Relaxed surfaces of Y3ZrN4 (Cmmm)

Miller indices refer to the conventional cell with roughly a = 6.8 Å, b = 9.6 Å, c = 3.4 Å. A slab's termination, or an adsorbate's site, needn't be the most stable one. Unless it was free, the lattice is the bulk crystal's, which may come from another functional.

A (010) slab (12 N, 9 Y and 3 Zr atoms), relaxed in r2SCAN with the first 8 atoms held:
24
Lattice="3.3904 0 0 0 6.8075 0 0 0 27.3711" pbc="T T F"
Zr 0 0 12.445
N 1.695 1.609 12.445
Y 0 3.404 12.445
N 1.695 5.199 12.445
N 0 0 14.76
Y 1.695 1.702 14.843
Y 1.695 5.106 14.843
N 0 3.404 14.926
Y 0 0 7.661
N 1.695 1.816 7.663
N 1.695 4.991 7.663
Zr 0 3.404 7.812
N 0 3.404 9.899
N 0 0 10.022
Y 1.695 1.674 10.065
Y 1.695 5.134 10.065
Y 0 0 17.213
Zr 0 3.404 17.232
N 1.695 1.796 17.28
N 1.695 5.012 17.28
N 0 3.404 19.465
N 0 0 19.57
Y 1.695 1.701 19.588
Y 1.695 5.107 19.588

A (201) slab (20 N, 15 Y and 5 Zr atoms), relaxed in r2SCAN:
40
Lattice="6.7879 0 0 0.0126 6.7878 0 0 0 25.0396" pbc="T T F"
Y 5.086 1.695 7.732
N 6.718 3.457 7.74
Y 1.704 5.083 7.732
N 3.47 6.712 7.74
Y 1.698 1.695 7.782
N 6.729 6.717 7.788
N 3.447 3.441 7.863
Zr 5.097 5.087 7.93
N 5.063 5.054 10.022
Y 3.385 0.01 10.142
N 1.749 1.745 10.105
N 5.035 1.752 10.078
Y 0.016 3.385 10.142
Zr 3.373 3.367 10.139
N 1.761 5.032 10.078
Y 0.02 0.02 10.158
N 3.369 3.363 12.439
N 3.348 0.06 12.52
Zr 1.707 1.704 12.52
Y 5.101 1.704 12.52
N 0.066 3.348 12.52
Y 1.713 5.098 12.52
Y 5.107 5.098 12.52
N 0.045 0.045 12.601
Zr 0.04 0.04 14.9
Y 3.398 0.022 14.897
N 1.665 1.662 14.934
Y 0.029 3.398 14.897
Y 3.393 3.387 14.882
N 5.167 1.656 14.962
N 5.151 5.142 15.018
N 1.665 5.163 14.962
Zr 5.118 5.108 17.11
N 6.767 6.754 17.177
Y 1.715 1.712 17.258
Y 5.116 1.713 17.307
N 3.485 3.479 17.251
N 6.745 3.484 17.3
Y 1.722 5.113 17.307
N 3.496 6.738 17.3
